Relaxed structures from a DFT study of interstitial H in amorphous Ga2O3

They can include metastable forms and reference structures, such as a clean host or a free molecule. Learned potentials proposed many of the starting structures, and made any amorphous part.

A periodic cell (Ga72HO108, charge -1), relaxed in r2SCAN:
181
Lattice="12.8758 0 0 0 12.8758 0 0 0 12.8758" pbc="T T T"
O 0.017 3.146 0.075
Ga 1.157 7.605 0.074
Ga 11.088 9.438 0.135
O 1.681 0.806 0.157
O 2.966 3.472 0.167
O 2.558 8.938 0.311
O 1.227 11.08 0.336
O 7.821 6.207 0.355
Ga 11.314 2.217 0.727
O 12.681 8.692 0.797
Ga 1.52 2.483 0.875
O 2.565 6.478 0.856
Ga 3.859 7.828 0.867
O 11.989 0.461 1.012
Ga 4.714 3.121 0.957
O 8.304 12.078 0.971
O 10.728 4.391 1.142
O 4.63 1.235 1.161
Ga 6.681 7.429 1.239
Ga 6.963 10.787 1.176
O 6.324 4.064 1.277
Ga 12.213 5.432 1.409
O 7.621 9.046 1.369
O 9.509 2.08 1.465
O 10.461 9.392 1.891
Ga 1.338 10.532 2.079
Ga 8.831 0.509 2.171
Ga 2.636 5.215 2.237
O 4.871 8.608 2.195
O 5.595 11.441 2.2
O 0.785 4.846 2.416
O 3.844 3.787 2.542
O 11.433 6.723 2.51
Ga 5.484 0.383 2.596
O 11.729 2.378 2.63
Ga 11.998 8.475 2.625
O 1.555 2.35 2.746
O 2.857 11.185 2.732
O 7.166 1.152 2.812
Ga 6.997 4.73 2.836
O 6.287 6.444 2.77
Ga 8.89 9.238 2.82
Ga 11.987 0.24 2.868
Ga 9.991 3.215 3.033
O 8.825 4.74 3.043
O 0.998 8.847 3.001
O 12.862 11.414 3.124
Ga 4.329 10.297 3.168
O 10.18 12.777 3.305
Ga 0.106 3.4 3.546
O 3.298 6.379 3.513
O 8.879 7.54 3.606
O 8.07 10.675 3.554
Ga 10.108 6.021 3.656
Ga 3.155 2.494 3.811
Ga 4.955 7.341 3.838
O 4.403 1.025 3.953
O 11.182 4.409 4.053
O 6.468 3.668 4.276
O 9.248 2.142 4.435
O 11.448 9.13 4.371
Ga 1.992 8.392 4.504
O 3.785 8.841 4.48
O 12.261 0.9 4.63
Ga 7.398 2.019 4.556
O 6.274 8.428 4.712
Ga 12.637 10.507 4.762
O 4.72 11.216 4.862
Ga 10.382 0.675 5.096
Ga 7.759 7.441 5.125
O 2.262 1.433 5.204
O 3.096 3.844 5.202
Ga 7.816 11.443 5.173
O 6.933 0.282 5.254
O 0.405 3.855 5.317
Ga 3.644 12.787 5.345
Ga 3.208 5.671 5.38
O 5.082 6.106 5.419
O 10.759 6.492 5.382
O 1.685 6.876 5.465
O 1.163 9.622 5.635
Ga 10.624 8.27 5.807
Ga 5.255 9.668 5.77
Ga 0.632 0.272 5.929
Ga 11.846 4.971 5.867
O 7.87 5.707 5.865
Ga 6.295 4.583 5.96
O 9.355 12.102 5.962
O 8.824 8.577 6.134
O 12.096 11.684 6.059
O 2.135 11.989 6.097
Ga 1.744 2.939 6.27
O 6.87 10.48 6.478
O 6.924 2.664 6.559
Ga 6.318 0.832 6.898
O 10.404 1.352 6.891
O 4.548 0.428 7.034
O 0.532 1.611 7.178
O 12.738 6.067 7.241
O 4.622 8.674 7.188
Ga 1.918 10.399 7.199
O 3.179 6.136 7.336
O 11.339 9.116 7.264
O 11.038 4.181 7.424
Ga 1.456 7.009 7.358
Ga 5.038 6.84 7.55
O 5.505 4.997 7.636
Ga 7.602 9.155 7.603
Ga 9.333 0.03 7.66
Ga 8.316 6.031 7.737
O 6.982 7.378 7.719
Ga 11.696 10.902 7.763
O 2.168 3.444 7.987
O 7.67 0.634 8.116
Ga 11.057 2.49 8.161
O 1.475 8.679 8.19
O 3.491 10.779 8.239
O 0.582 11.292 8.176
Ga 7.82 2.685 8.342
O 9.962 6.665 8.325
O 7.857 4.52 8.621
Ga 11.559 5.62 8.606
Ga 3.882 12.562 8.622
O 10.501 11.987 8.716
Ga 1.269 2.073 8.909
Ga 10.598 8.46 8.884
O 8.948 9.256 8.878
Ga 2.442 5.101 8.999
Ga 4.59 9.329 9.003
O 6.431 9.902 9.146
O 2.263 0.425 9.208
O 9.434 2.289 9.221
O 12.32 2.253 9.444
O 6.202 2.59 9.354
Ga 5.794 4.415 9.373
O 4.775 7.443 9.457
O 11.982 7.431 9.684
O 11.696 9.951 9.685
Ga 0.495 8.985 9.775
Ga 1.039 12.034 9.773
O 3.958 4.376 9.947
O 5.261 12.591 9.87
O 12.075 4.926 10.275
Ga 7.844 9.703 10.328
O 1.553 2.97 10.595
H 1.571 6.957 10.559
O 1.502 10.428 10.557
Ga 10.813 11.636 10.639
Ga 5.758 1.533 10.82
O 6.4 5.459 10.835
O 4.21 9.737 10.82
O 12.602 12.681 10.833
Ga 5.803 7.198 10.937
Ga 9.138 1.913 11.04
Ga 12.59 3.269 11.023
O 1.337 7.785 11.052
O 7.479 8.07 11.121
O 9.05 10.808 11.07
Ga 5.19 11.256 11.145
O 3.911 1.421 11.218
Ga 3.307 3.207 11.212
Ga 11.595 6.517 11.278
O 7.412 0.93 11.371
O 9.866 5.762 11.376
O 9.881 0.275 11.457
O 10.767 2.779 11.787
O 8.305 3.459 11.922
O 5.436 3.17 12.012
Ga 8.812 7.147 12
O 10.391 8.109 11.966
Ga 2.617 10.332 12.005
Ga 8.289 12.258 11.966
O 6.69 10.986 12.153
Ga 9.822 4.288 12.438
Ga 6.809 4.428 12.359
O 11.412 11.051 12.354
O 3.863 11.671 12.41
Ga -0.001 12.308 12.65
O 12.749 6.199 12.705
Ga 3.433 0.506 12.77
O 5.328 7.347 12.756

A periodic cell (Ga72HO108, charge -1), relaxed in HSE06:
181
Lattice="12.8758 0 0 0 12.8758 0 0 0 12.8758" pbc="T T T"
O 0.021 3.127 0.066
Ga 1.158 7.601 0.068
Ga 11.095 9.424 0.146
O 1.69 0.801 0.173
O 2.968 3.459 0.158
O 2.561 8.925 0.279
O 1.213 11.072 0.345
O 7.816 6.224 0.354
Ga 11.323 2.218 0.736
O 12.684 8.679 0.806
Ga 1.523 2.478 0.875
O 2.566 6.483 0.864
Ga 3.858 7.83 0.86
O 11.991 0.458 1.02
Ga 4.712 3.12 0.952
O 8.294 12.093 0.969
O 10.742 4.386 1.137
O 4.634 1.236 1.165
Ga 6.677 7.437 1.236
Ga 6.96 10.799 1.178
O 6.314 4.079 1.273
Ga 12.211 5.441 1.411
O 7.609 9.057 1.38
O 9.519 2.087 1.474
O 10.464 9.381 1.896
Ga 1.332 10.543 2.091
Ga 8.825 0.521 2.167
Ga 2.635 5.22 2.244
O 4.862 8.605 2.192
O 5.603 11.445 2.216
O 0.784 4.851 2.411
O 3.831 3.784 2.53
O 11.437 6.723 2.516
Ga 5.482 0.387 2.602
O 11.733 2.378 2.638
Ga 12.002 8.472 2.632
O 1.555 2.366 2.744
O 2.863 11.171 2.719
O 7.163 1.155 2.817
Ga 7.003 4.736 2.829
O 6.292 6.449 2.764
Ga 8.889 9.236 2.819
Ga 11.973 0.232 2.874
Ga 9.997 3.219 3.036
O 8.831 4.743 3.034
O 0.996 8.858 3.011
O 12.859 11.414 3.136
Ga 4.331 10.295 3.172
O 10.168 12.794 3.304
Ga 0.107 3.411 3.539
O 3.305 6.375 3.517
O 8.885 7.544 3.612
O 8.087 10.67 3.567
Ga 10.11 6.02 3.657
Ga 3.149 2.497 3.811
Ga 4.957 7.337 3.835
O 4.393 1.023 3.952
O 11.181 4.412 4.05
O 6.486 3.679 4.276
O 9.247 2.152 4.438
O 11.46 9.124 4.377
Ga 1.999 8.398 4.507
O 3.79 8.837 4.474
O 12.248 0.879 4.635
Ga 7.4 2.026 4.557
O 6.273 8.419 4.715
Ga 12.643 10.501 4.77
O 4.708 11.208 4.869
Ga 10.375 0.691 5.097
Ga 7.762 7.443 5.126
O 2.264 1.437 5.202
O 3.079 3.853 5.191
Ga 7.825 11.451 5.173
O 6.936 0.289 5.256
O 0.395 3.847 5.313
Ga 3.216 5.675 5.385
O 5.088 6.097 5.412
O 10.765 6.489 5.378
Ga 3.642 12.791 5.351
O 1.697 6.884 5.466
O 1.181 9.633 5.633
Ga 10.626 8.265 5.803
Ga 5.265 9.665 5.767
Ga 0.625 0.27 5.931
Ga 11.848 4.97 5.87
O 7.87 5.714 5.867
Ga 6.3 4.594 5.96
O 9.355 12.123 5.96
O 8.831 8.568 6.133
O 12.109 11.67 6.07
O 2.13 11.998 6.097
Ga 1.739 2.938 6.264
O 6.883 10.471 6.466
O 6.917 2.669 6.557
Ga 6.318 0.842 6.894
O 10.408 1.356 6.901
O 4.554 0.423 7.036
O 0.541 1.607 7.173
O 12.745 6.065 7.239
O 4.64 8.681 7.191
Ga 1.916 10.408 7.201
O 3.188 6.148 7.328
O 11.334 9.114 7.258
O 11.052 4.183 7.429
Ga 1.464 7.007 7.358
O 5.513 5.009 7.639
Ga 5.041 6.847 7.559
Ga 7.607 9.151 7.596
Ga 9.339 0.036 7.66
Ga 8.318 6.032 7.735
O 6.988 7.379 7.711
Ga 11.697 10.894 7.768
O 2.168 3.436 7.979
O 7.676 0.646 8.101
Ga 11.046 2.5 8.171
O 1.463 8.677 8.184
O 3.491 10.78 8.232
O 0.581 11.284 8.185
Ga 7.813 2.691 8.342
O 9.965 6.657 8.317
O 7.856 4.521 8.61
Ga 11.569 5.625 8.605
Ga 3.878 12.559 8.621
O 10.492 11.972 8.712
Ga 1.267 2.07 8.898
Ga 10.601 8.449 8.87
O 8.953 9.239 8.872
Ga 2.43 5.095 9.004
Ga 4.606 9.338 9.002
O 6.445 9.903 9.137
O 2.256 0.418 9.209
O 9.425 2.296 9.225
O 12.319 2.252 9.438
O 6.2 2.595 9.354
Ga 5.78 4.413 9.373
O 4.796 7.455 9.462
O 11.969 7.422 9.684
O 11.696 9.941 9.677
Ga 0.493 8.988 9.767
Ga 1.034 12.03 9.777
O 5.248 12.593 9.874
O 3.952 4.362 9.95
O 12.067 4.92 10.276
Ga 7.854 9.689 10.312
H 1.555 6.961 10.547
O 1.548 2.966 10.584
O 1.498 10.427 10.56
Ga 10.799 11.631 10.639
Ga 5.759 1.542 10.821
O 6.388 5.447 10.841
O 4.21 9.757 10.806
O 12.595 12.659 10.84
Ga 5.816 7.191 10.941
Ga 9.137 1.91 11.04
Ga 12.589 3.264 11.018
O 1.31 7.777 11.043
O 7.489 8.065 11.118
O 9.03 10.815 11.058
O 3.918 1.423 11.226
Ga 3.293 3.195 11.207
Ga 5.184 11.266 11.152
Ga 11.597 6.511 11.278
O 9.869 0.268 11.448
O 7.411 0.934 11.363
O 9.873 5.76 11.397
O 10.768 2.769 11.791
O 8.313 3.458 11.933
O 5.449 3.157 12.018
Ga 8.818 7.145 12.006
O 10.394 8.103 11.978
Ga 2.611 10.337 12.005
Ga 8.277 12.26 11.963
O 6.677 11.008 12.167
Ga 9.834 4.278 12.439
Ga 6.812 4.415 12.358
O 11.397 11.035 12.352
O 3.851 11.676 12.406
O 12.744 6.202 12.708
Ga 12.854 12.289 12.656
Ga 3.436 0.51 12.777
O 5.33 7.36 12.752

A periodic cell (Ga72HO108, charge -1), relaxed in r2SCAN:
181
Lattice="12.8758 0 0 0 12.8758 0 0 0 12.8758" pbc="T T T"
O 1.694 0.815 0.124
O 0.064 3.145 0.06
O 2.987 3.455 0.194
Ga 11.145 9.562 0.219
O 1.256 11.107 0.228
O 7.907 6.236 0.374
Ga 11.349 2.263 0.726
Ga 1.529 2.462 0.888
O 2.815 6.325 0.864
Ga 3.865 7.834 0.854
O 12.034 0.5 1.022
Ga 4.753 3.105 0.952
O 8.276 12.08 0.958
O 4.638 1.215 1.142
O 12.671 9.09 1.12
Ga 6.918 10.793 1.137
O 10.795 4.402 1.165
Ga 6.717 7.4 1.24
O 6.348 4.082 1.323
O 9.525 2.09 1.441
O 7.53 9.058 1.408
Ga 12.284 5.489 1.46
O 10.298 9.369 1.891
Ga 1.096 10.28 1.913
Ga 8.846 0.515 2.132
Ga 2.691 5.153 2.233
O 4.803 8.605 2.226
O 5.53 11.432 2.157
O 0.83 4.862 2.498
O 11.391 6.733 2.521
O 2.69 10.88 2.529
Ga 5.485 0.362 2.573
O 11.728 2.399 2.644
O 3.888 3.726 2.567
Ga 11.867 8.501 2.692
O 7.163 1.141 2.773
O 1.556 2.349 2.751
O 6.284 6.452 2.804
Ga 11.997 0.194 2.867
Ga 7 4.74 2.885
Ga 8.791 9.245 2.855
Ga 10.003 3.23 3.01
O 8.824 4.74 3.068
Ga 4.231 10.291 3.11
O 12.846 11.39 3.122
O 0.852 8.786 3.247
O 10.17 12.786 3.287
O 3.357 6.306 3.541
Ga 0.102 3.413 3.554
O 8.838 7.525 3.64
O 7.974 10.685 3.577
Ga 10.107 6.02 3.677
Ga 3.169 2.451 3.789
Ga 4.909 7.381 3.796
O 4.402 0.987 3.934
O 11.178 4.415 4.096
O 6.426 3.648 4.287
O 9.222 2.157 4.412
O 11.297 9.201 4.387
Ga 7.379 2.007 4.486
O 3.753 8.824 4.525
O 12.245 0.897 4.632
Ga 1.971 8.421 4.593
Ga 12.647 10.446 4.736
O 6.204 8.376 4.75
O 4.638 11.207 4.802
Ga 10.361 0.695 5.068
Ga 7.695 7.397 5.118
O 6.894 0.318 5.244
O 2.266 1.391 5.152
O 3.11 3.812 5.246
Ga 7.764 11.463 5.181
O 0.402 3.844 5.342
Ga 3.168 5.637 5.302
Ga 3.61 12.776 5.343
O 10.766 6.51 5.405
O 1.762 6.861 5.533
O 4.996 6.068 5.616
Ga 5.174 9.666 5.748
Ga 10.531 8.292 5.797
O 1.098 9.563 5.774
Ga 0.558 0.187 5.948
Ga 11.826 4.965 5.907
O 7.757 5.655 5.873
O 9.312 12.133 5.944
Ga 6.21 4.511 6.001
O 12.068 11.649 6.03
O 8.728 8.537 6.15
O 2.1 11.956 6.064
Ga 1.7 2.831 6.206
O 6.787 10.485 6.456
O 6.838 2.708 6.607
Ga 6.277 0.858 6.883
O 10.371 1.403 6.871
O 4.519 0.431 7.028
O 0.54 1.574 7.17
O 4.548 8.668 7.192
O 11.267 9.154 7.222
O 12.805 5.961 7.315
Ga 1.894 10.41 7.254
Ga 1.365 7.082 7.353
O 10.976 4.226 7.452
Ga 9.32 0.059 7.632
O 3.014 6.16 7.607
Ga 5.026 6.872 7.562
Ga 7.524 9.158 7.596
Ga 8.278 6.038 7.697
O 6.913 7.346 7.702
O 5.249 4.872 7.792
Ga 11.668 10.918 7.761
O 2.355 3.205 7.9
O 7.652 0.667 8.083
O 0.557 11.364 8.147
Ga 11.014 2.529 8.166
O 9.879 6.664 8.239
O 3.499 10.794 8.212
O 1.44 8.659 8.288
Ga 7.793 2.659 8.354
Ga 3.393 4.576 8.399
O 7.733 4.541 8.584
Ga 3.891 12.565 8.638
Ga 11.514 5.676 8.667
O 10.504 12.071 8.69
Ga 10.516 8.483 8.812
O 8.892 9.291 8.838
Ga 1.244 2.022 8.921
Ga 4.57 9.325 9.004
O 6.415 9.887 9.115
O 2.276 0.43 9.222
O 9.409 2.357 9.236
O 12.319 2.345 9.412
O 6.222 2.592 9.409
Ga 5.987 4.433 9.526
O 4.824 7.429 9.466
O 11.851 7.428 9.489
O 11.632 10.025 9.621
Ga 0.386 9.043 9.835
Ga 1.046 12.034 9.77
O 5.267 12.603 9.879
O 4.069 4.33 10.052
O 12.22 5.055 10.296
Ga 7.833 9.745 10.322
O 1.593 10.433 10.438
O 1.565 2.994 10.537
Ga 10.809 11.693 10.614
O 4.246 9.71 10.798
O 12.614 12.727 10.797
Ga 5.773 1.563 10.89
O 6.47 5.517 10.933
Ga 12.623 3.38 11.01
Ga 5.848 7.263 10.967
O 9.029 10.907 10.982
Ga 9.17 1.99 11.081
H 2.416 6.285 11.078
O 7.548 8.104 11.129
Ga 5.175 11.248 11.136
Ga 3.249 3.195 11.248
O 3.932 1.443 11.252
Ga 11.814 6.82 11.331
O 7.434 0.989 11.415
O 10.046 5.907 11.403
O 0.374 8.129 11.393
O 9.896 0.345 11.468
O 10.823 2.85 11.765
O 8.407 3.574 11.919
Ga 8.917 7.225 12.037
O 10.447 8.246 12.031
Ga 2.56 10.282 11.992
Ga 8.306 12.305 11.959
O 5.532 3.183 12.056
O 6.699 10.989 12.116
Ga 1.646 7.01 12.224
O 11.381 11.155 12.342
Ga 9.958 4.41 12.406
Ga 6.898 4.464 12.446
O 3.852 11.628 12.39
Ga 0.018 12.352 12.622
Ga 3.433 0.456 12.769
O 0.003 6.143 12.782
O 5.393 7.413 12.773
O 2.55 8.681 12.865

A periodic cell (Ga72HO108, charge -1), relaxed in HSE06:
181
Lattice="12.8758 0 0 0 12.8758 0 0 0 12.8758" pbc="T T T"
O 1.699 0.814 0.136
O 0.067 3.134 0.051
O 2.99 3.447 0.187
Ga 11.14 9.556 0.231
O 1.241 11.107 0.233
O 7.912 6.246 0.37
Ga 11.357 2.268 0.737
Ga 3.869 7.839 0.839
Ga 1.531 2.46 0.886
Ga 4.753 3.103 0.946
O 2.824 6.332 0.863
O 12.035 0.5 1.031
O 8.269 12.091 0.955
O 4.638 1.216 1.145
O 12.666 9.099 1.136
Ga 6.915 10.802 1.139
O 10.809 4.402 1.156
Ga 6.726 7.404 1.231
O 6.342 4.094 1.321
O 7.519 9.067 1.42
O 9.536 2.097 1.452
Ga 12.285 5.498 1.457
O 10.294 9.358 1.899
Ga 1.087 10.287 1.923
Ga 8.843 0.524 2.124
Ga 2.696 5.157 2.227
O 4.79 8.613 2.218
O 5.534 11.437 2.169
O 0.834 4.872 2.489
O 11.396 6.733 2.525
O 2.688 10.868 2.518
Ga 5.482 0.367 2.575
O 3.881 3.724 2.554
O 1.559 2.369 2.747
O 11.734 2.407 2.651
Ga 11.868 8.5 2.701
O 7.161 1.141 2.773
O 6.289 6.458 2.792
Ga 11.985 0.18 2.871
Ga 7.006 4.746 2.879
Ga 8.787 9.242 2.857
Ga 10.011 3.233 3.016
O 8.83 4.743 3.062
Ga 4.226 10.298 3.113
O 12.841 11.385 3.133
O 0.85 8.787 3.26
O 10.159 12.8 3.284
Ga 0.107 3.428 3.545
O 3.377 6.302 3.535
O 8.838 7.526 3.647
O 7.984 10.68 3.591
Ga 10.11 6.021 3.675
Ga 3.166 2.452 3.785
Ga 4.911 7.396 3.769
O 4.395 0.985 3.93
O 11.179 4.421 4.095
O 6.445 3.656 4.288
O 9.221 2.163 4.415
O 11.303 9.194 4.394
Ga 7.381 2.01 4.476
O 3.756 8.824 4.515
O 12.232 0.874 4.634
Ga 1.976 8.423 4.598
Ga 12.65 10.437 4.744
O 6.197 8.36 4.754
O 4.623 11.2 4.809
Ga 10.354 0.706 5.067
O 2.273 1.398 5.147
Ga 7.693 7.393 5.122
O 6.895 0.33 5.245
O 3.097 3.818 5.231
Ga 7.766 11.47 5.183
O 0.395 3.842 5.335
Ga 3.187 5.636 5.286
Ga 3.605 12.781 5.348
O 10.771 6.509 5.4
O 1.799 6.866 5.546
O 4.998 6.049 5.636
Ga 5.177 9.66 5.745
Ga 10.529 8.286 5.795
O 1.115 9.572 5.771
Ga 11.828 4.966 5.906
O 7.756 5.658 5.88
O 9.307 12.153 5.94
Ga 0.548 0.183 5.952
Ga 6.216 4.515 6.006
O 12.078 11.636 6.04
O 2.093 11.968 6.066
Ga 1.699 2.833 6.196
O 8.729 8.524 6.151
O 6.795 10.473 6.442
O 6.823 2.72 6.615
Ga 6.274 0.874 6.878
O 10.379 1.402 6.879
O 4.524 0.427 7.029
O 0.551 1.575 7.161
O 4.562 8.67 7.195
O 11.259 9.152 7.218
O 12.808 5.971 7.309
Ga 1.888 10.418 7.257
Ga 1.377 7.077 7.361
O 10.995 4.226 7.454
Ga 9.323 0.065 7.631
O 3.017 6.171 7.648
Ga 5.024 6.872 7.574
Ga 7.524 9.151 7.589
Ga 8.276 6.039 7.7
O 6.913 7.344 7.697
O 5.244 4.878 7.809
Ga 11.665 10.91 7.767
O 2.349 3.217 7.89
O 7.656 0.682 8.066
Ga 11.007 2.535 8.172
O 9.882 6.652 8.233
O 3.495 10.794 8.206
O 0.552 11.361 8.155
O 1.422 8.662 8.281
Ga 7.785 2.665 8.358
Ga 3.393 4.576 8.405
O 7.725 4.544 8.583
Ga 3.886 12.561 8.636
Ga 11.523 5.677 8.663
O 10.487 12.051 8.686
Ga 10.519 8.47 8.8
O 8.894 9.268 8.832
Ga 1.246 2.025 8.907
Ga 4.585 9.332 9.002
O 6.428 9.889 9.107
O 2.269 0.427 9.22
O 9.402 2.365 9.237
O 12.321 2.338 9.404
O 6.223 2.595 9.415
Ga 5.98 4.431 9.531
O 4.847 7.441 9.474
O 11.84 7.419 9.493
O 11.63 10.017 9.617
Ga 0.387 9.048 9.832
Ga 1.039 12.035 9.772
O 5.251 12.604 9.884
O 4.064 4.312 10.055
O 12.212 5.044 10.293
Ga 7.842 9.73 10.306
O 1.585 10.438 10.445
O 1.56 2.987 10.526
Ga 10.796 11.684 10.615
O 4.245 9.731 10.783
O 12.604 12.706 10.803
Ga 5.774 1.569 10.893
O 6.46 5.505 10.944
Ga 12.621 3.37 11.002
Ga 5.863 7.256 10.972
O 9.01 10.906 10.976
Ga 9.171 1.985 11.08
H 2.419 6.261 11.082
O 7.559 8.099 11.129
Ga 5.167 11.256 11.143
Ga 3.235 3.185 11.245
O 3.937 1.446 11.262
Ga 11.817 6.817 11.329
O 7.433 0.989 11.409
O 10.055 5.904 11.415
O 0.382 8.114 11.374
O 9.882 0.335 11.455
O 10.826 2.838 11.769
O 8.418 3.571 11.928
Ga 8.927 7.221 12.037
O 10.455 8.236 12.047
Ga 2.548 10.289 11.996
Ga 8.293 12.303 11.954
O 5.547 3.171 12.064
O 6.684 11.01 12.13
Ga 1.649 7.007 12.219
O 11.363 11.146 12.346
Ga 6.905 4.449 12.447
Ga 9.971 4.401 12.401
O 3.837 11.632 12.388
Ga 12.871 12.339 12.627
Ga 3.433 0.46 12.773
O 0.004 6.153 12.783
O 5.403 7.428 12.77
O 2.56 8.677 12.84

A periodic cell (Ga72HO108, charge -1), relaxed in r2SCAN:
181
Lattice="12.8758 0 0 0 12.8758 0 0 0 12.8758" pbc="T T T"
O 0.059 3.098 0.043
O 2.484 8.744 0.066
O 1.705 0.747 0.161
O 2.991 3.334 0.196
Ga 10.954 9.531 0.195
O 1.26 11.026 0.331
O 7.77 6.223 0.377
Ga 11.342 2.237 0.736
O 2.996 6.1 0.762
Ga 3.776 7.694 0.786
Ga 1.524 2.421 0.898
O 12.587 8.888 0.877
O 12.034 0.477 1.034
Ga 4.739 3.094 0.987
O 8.297 12.092 0.97
O 10.839 4.472 1.096
O 4.676 1.203 1.165
Ga 6.595 7.457 1.241
Ga 6.946 10.8 1.154
O 6.347 4.037 1.298
Ga 12.312 5.571 1.353
O 7.564 9.055 1.389
O 9.526 2.114 1.463
O 10.368 9.438 1.947
Ga 1.275 10.488 2.093
Ga 8.832 0.533 2.158
O 4.753 8.552 2.16
O 5.576 11.416 2.193
Ga 2.724 5.17 2.255
O 0.819 4.884 2.384
O 11.439 6.765 2.498
Ga 5.492 0.352 2.617
O 11.731 2.406 2.638
O 3.892 3.716 2.594
Ga 11.948 8.526 2.654
O 2.823 11.142 2.683
O 7.167 1.151 2.815
O 1.542 2.364 2.76
Ga 7.003 4.746 2.841
O 6.243 6.439 2.776
Ga 11.99 0.242 2.886
Ga 8.806 9.238 2.854
O 8.84 4.747 3.012
Ga 10 3.221 3.057
O 0.961 8.836 3.067
Ga 4.289 10.258 3.133
O 12.84 11.404 3.149
O 10.173 12.8 3.296
Ga 0.102 3.479 3.507
Ga 10.119 6.036 3.63
O 3.235 6.359 3.59
O 8.847 7.526 3.604
O 8.019 10.694 3.57
Ga 3.16 2.465 3.822
Ga 4.886 7.335 3.822
O 4.398 0.993 3.962
O 11.181 4.433 4.055
O 6.468 3.679 4.282
O 9.242 2.157 4.449
O 11.411 9.151 4.398
O 3.748 8.84 4.489
O 12.247 0.887 4.648
Ga 7.39 2.026 4.551
Ga 1.954 8.386 4.572
O 6.231 8.412 4.693
Ga 12.624 10.501 4.799
O 4.697 11.204 4.833
Ga 10.37 0.674 5.097
Ga 7.72 7.433 5.111
O 2.253 1.409 5.189
O 3.087 3.842 5.228
Ga 7.781 11.456 5.182
O 6.915 0.299 5.257
O 0.396 3.884 5.302
Ga 3.628 12.756 5.346
Ga 3.148 5.677 5.412
O 10.745 6.503 5.375
O 5.032 6.114 5.482
O 1.693 6.912 5.612
O 1.129 9.616 5.707
Ga 10.59 8.277 5.82
Ga 5.218 9.661 5.751
Ga 11.833 4.989 5.878
O 7.821 5.699 5.858
Ga 0.603 0.236 5.961
Ga 6.249 4.571 5.97
O 9.333 12.105 5.957
O 8.784 8.575 6.119
O 12.07 11.681 6.087
O 2.119 11.976 6.111
Ga 1.705 2.904 6.21
O 6.831 10.479 6.471
O 6.907 2.675 6.571
Ga 6.306 0.84 6.901
O 10.394 1.353 6.897
O 4.541 0.428 7.029
O 0.519 1.63 7.167
O 4.594 8.668 7.18
O 12.709 6.042 7.273
O 11.322 9.127 7.264
Ga 1.88 10.39 7.276
O 10.997 4.178 7.426
O 3.156 6.122 7.413
Ga 5.059 6.852 7.527
Ga 1.388 7.034 7.542
Ga 7.588 9.169 7.595
Ga 9.337 0.015 7.657
O 5.463 4.978 7.676
Ga 8.289 6.037 7.705
O 6.965 7.384 7.707
Ga 11.713 10.896 7.813
O 2.23 3.368 7.923
O 7.677 0.64 8.105
Ga 11.057 2.486 8.163
O 3.501 10.782 8.229
O 0.577 11.397 8.18
Ga 7.838 2.663 8.332
O 9.907 6.687 8.274
O 1.401 8.722 8.332
O 7.849 4.523 8.613
Ga 11.468 5.64 8.601
Ga 3.889 12.561 8.619
O 10.506 12.009 8.731
Ga 2.856 4.87 8.76
Ga 1.274 2.067 8.9
Ga 10.591 8.492 8.88
O 8.95 9.3 8.85
Ga 4.591 9.329 8.994
O 6.438 9.904 9.134
O 2.286 0.469 9.199
O 9.443 2.314 9.235
O 12.337 2.261 9.443
O 6.242 2.592 9.372
Ga 5.941 4.433 9.397
O 1.603 6.074 9.4
O 4.78 7.434 9.438
O 11.882 7.385 9.667
O 11.701 9.978 9.691
H 0.83 5.646 9.817
Ga 1.062 12.082 9.791
O 5.279 12.598 9.854
O 4.066 4.333 9.99
Ga 0.486 8.985 10.038
O 12.115 4.942 10.276
Ga 7.862 9.721 10.32
O 1.593 3.063 10.534
O 1.636 10.525 10.532
Ga 10.831 11.664 10.648
Ga 5.774 1.544 10.835
O 4.256 9.737 10.81
O 6.429 5.487 10.865
Ga 5.812 7.234 10.923
O 12.623 12.705 10.861
Ga 12.605 3.262 11.026
Ga 9.142 1.938 11.057
O 7.511 8.07 11.065
O 9.075 10.812 11.081
Ga 5.223 11.26 11.121
O 3.93 1.4 11.221
Ga 3.329 3.185 11.253
Ga 11.537 6.547 11.288
O 7.423 0.943 11.382
O 9.838 5.776 11.376
O 9.886 0.299 11.46
O 10.779 2.8 11.789
O 8.318 3.485 11.945
O 5.448 3.174 12.026
Ga 8.777 7.157 12.032
O 10.343 8.135 12.045
Ga 2.688 10.339 12.018
Ga 8.305 12.269 11.965
O 6.722 10.991 12.128
Ga 6.815 4.449 12.395
Ga 0.762 8.138 12.387
O 11.408 11.098 12.371
O 3.936 11.655 12.442
Ga 9.843 4.307 12.462
O 12.803 6.389 12.642
O 5.353 7.511 12.695
Ga 0.047 12.303 12.672
Ga 3.471 0.487 12.787
